Relaxed structures from a DFT study of Co on Ta's site in Ta (Im-3m)

They can include metastable forms and reference structures, such as a clean host or a free molecule. Learned potentials proposed many of the starting structures, and made any amorphous part.

A periodic cell (CoTa215, net moment 0.5 μB), relaxed in r2SCAN:
216
Lattice="-9.9163 9.9163 9.9163 9.9163 -9.9163 9.9163 9.9163 9.9163 -9.9163" pbc="T T T"
Ta 8.308 8.308 -8.308
Ta 6.623 6.623 -6.623
Ta 9.916 6.626 -6.626
Ta 6.626 9.916 -6.626
Ta 4.958 4.958 -4.958
Ta 8.265 4.963 -4.963
Ta 11.568 4.963 -4.963
Ta 4.963 8.265 -4.963
Ta 8.265 8.265 -4.969
Ta 4.963 11.568 -4.963
Ta 3.293 3.293 -3.293
Ta 6.606 3.304 -3.304
Ta 9.916 3.308 -3.308
Ta 13.226 3.304 -3.304
Ta 3.304 6.606 -3.304
Ta 6.612 6.612 -3.31
Ta 9.916 6.614 -3.31
Ta 3.308 9.916 -3.308
Ta 6.614 9.916 -3.31
Ta 3.304 13.226 -3.304
Ta 4.947 1.651 -1.651
Ta 8.266 1.654 -1.654
Ta 11.566 1.654 -1.654
Ta 14.886 1.651 -1.651
Ta 1.651 4.947 -1.651
Ta 4.953 4.953 -1.651
Ta 8.262 4.958 -1.655
Ta 11.571 4.958 -1.655
Ta 1.654 8.266 -1.654
Ta 4.958 8.262 -1.655
Ta 8.262 8.262 -1.65
Ta 1.654 11.566 -1.654
Ta 4.958 11.571 -1.655
Ta 1.651 14.886 -1.651
Ta 1.609 1.609 -1.609
Co 0 0 0
Ta 3.33 0 0
Ta 6.618 0 0
Ta 9.916 0 0
Ta 13.214 0 0
Ta 16.503 0 0
Ta 0 3.33 0
Ta 3.291 3.291 0
Ta 6.606 3.302 0
Ta 9.916 3.309 0
Ta 13.226 3.302 0
Ta 0 6.618 0
Ta 3.302 6.606 0
Ta 6.608 6.608 0
Ta 9.916 6.608 0
Ta 0 9.916 0
Ta 3.309 9.916 0
Ta 6.608 9.916 0
Ta 0 13.214 0
Ta 3.302 13.226 0
Ta 0 16.503 0
Ta 1.609 -1.609 1.609
Ta -1.609 1.609 1.609
Ta 1.609 1.609 1.609
Ta 4.947 -1.651 1.651
Ta 8.266 -1.654 1.654
Ta 11.566 -1.654 1.654
Ta 14.886 -1.651 1.651
Ta 4.947 1.651 1.651
Ta 8.266 1.654 1.654
Ta 11.566 1.654 1.654
Ta 14.886 1.651 1.651
Ta -1.651 4.947 1.651
Ta 1.651 4.947 1.651
Ta 4.953 4.953 1.651
Ta 8.262 4.958 1.655
Ta 11.571 4.958 1.655
Ta -1.654 8.266 1.654
Ta 1.654 8.266 1.654
Ta 4.958 8.262 1.655
Ta 8.262 8.262 1.65
Ta -1.654 11.566 1.654
Ta 1.654 11.566 1.654
Ta 4.958 11.571 1.655
Ta -1.651 14.886 1.651
Ta 1.651 14.886 1.651
Ta 3.293 -3.293 3.293
Ta 6.606 -3.304 3.304
Ta 9.916 -3.308 3.308
Ta 13.226 -3.304 3.304
Ta 0 0 3.33
Ta 3.291 0 3.291
Ta 6.606 0 3.302
Ta 9.916 0 3.309
Ta 13.226 0 3.302
Ta -3.293 3.293 3.293
Ta 0 3.291 3.291
Ta 3.293 3.293 3.293
Ta 6.606 3.304 3.304
Ta 9.916 3.308 3.308
Ta 13.226 3.304 3.304
Ta -3.304 6.606 3.304
Ta 0 6.606 3.302
Ta 3.304 6.606 3.304
Ta 6.612 6.612 3.31
Ta 9.916 6.614 3.31
Ta -3.308 9.916 3.308
Ta 0 9.916 3.309
Ta 3.308 9.916 3.308
Ta 6.614 9.916 3.31
Ta -3.304 13.226 3.304
Ta 0 13.226 3.302
Ta 3.304 13.226 3.304
Ta 1.651 -1.651 4.947
Ta -1.651 1.651 4.947
Ta 1.651 1.651 4.947
Ta 4.958 -4.958 4.958
Ta 8.265 -4.963 4.963
Ta 11.568 -4.963 4.963
Ta 4.953 -1.651 4.953
Ta 8.262 -1.655 4.958
Ta 11.571 -1.655 4.958
Ta 4.953 1.651 4.953
Ta 8.262 1.655 4.958
Ta 11.571 1.655 4.958
Ta -4.958 4.958 4.958
Ta -1.651 4.953 4.953
Ta 1.651 4.953 4.953
Ta 4.958 4.958 4.958
Ta 8.265 4.963 4.963
Ta 11.568 4.963 4.963
Ta -4.963 8.265 4.963
Ta -1.655 8.262 4.958
Ta 1.655 8.262 4.958
Ta 4.963 8.265 4.963
Ta 8.265 8.265 4.969
Ta -4.963 11.568 4.963
Ta -1.655 11.571 4.958
Ta 1.655 11.571 4.958
Ta 4.963 11.568 4.963
Ta 6.623 -6.623 6.623
Ta 9.916 -6.626 6.626
Ta 3.304 -3.304 6.606
Ta 6.612 -3.31 6.612
Ta 9.916 -3.31 6.614
Ta 0 0 6.618
Ta 3.302 0 6.606
Ta 6.608 0 6.608
Ta 9.916 0 6.608
Ta -3.304 3.304 6.606
Ta 0 3.302 6.606
Ta 3.304 3.304 6.606
Ta 6.612 3.31 6.612
Ta 9.916 3.31 6.614
Ta -6.623 6.623 6.623
Ta -3.31 6.612 6.612
Ta 0 6.608 6.608
Ta 3.31 6.612 6.612
Ta 6.623 6.623 6.623
Ta 9.916 6.626 6.626
Ta -6.626 9.916 6.626
Ta -3.31 9.916 6.614
Ta 0 9.916 6.608
Ta 3.31 9.916 6.614
Ta 6.626 9.916 6.626
Ta 8.308 -8.308 8.308
Ta 4.963 -4.963 8.265
Ta 8.265 -4.969 8.265
Ta 1.654 -1.654 8.266
Ta 4.958 -1.655 8.262
Ta 8.262 -1.65 8.262
Ta -1.654 1.654 8.266
Ta 1.654 1.654 8.266
Ta 4.958 1.655 8.262
Ta 8.262 1.65 8.262
Ta -4.963 4.963 8.265
Ta -1.655 4.958 8.262
Ta 1.655 4.958 8.262
Ta 4.963 4.963 8.265
Ta 8.265 4.969 8.265
Ta -8.308 8.308 8.308
Ta -4.969 8.265 8.265
Ta -1.65 8.262 8.262
Ta 1.65 8.262 8.262
Ta 4.969 8.265 8.265
Ta 8.308 8.308 8.308
Ta 6.626 -6.626 9.916
Ta 3.308 -3.308 9.916
Ta 6.614 -3.31 9.916
Ta 0 0 9.916
Ta 3.309 0 9.916
Ta 6.608 0 9.916
Ta -3.308 3.308 9.916
Ta 0 3.309 9.916
Ta 3.308 3.308 9.916
Ta 6.614 3.31 9.916
Ta -6.626 6.626 9.916
Ta -3.31 6.614 9.916
Ta 0 6.608 9.916
Ta 3.31 6.614 9.916
Ta 6.626 6.626 9.916
Ta 4.963 -4.963 11.568
Ta 1.654 -1.654 11.566
Ta 4.958 -1.655 11.571
Ta -1.654 1.654 11.566
Ta 1.654 1.654 11.566
Ta 4.958 1.655 11.571
Ta -4.963 4.963 11.568
Ta -1.655 4.958 11.571
Ta 1.655 4.958 11.571
Ta 4.963 4.963 11.568
Ta 3.304 -3.304 13.226
Ta 0 0 13.214
Ta 3.302 0 13.226
Ta -3.304 3.304 13.226
Ta 0 3.302 13.226
Ta 3.304 3.304 13.226
Ta 1.651 -1.651 14.886
Ta -1.651 1.651 14.886
Ta 1.651 1.651 14.886
Ta 0 0 16.503
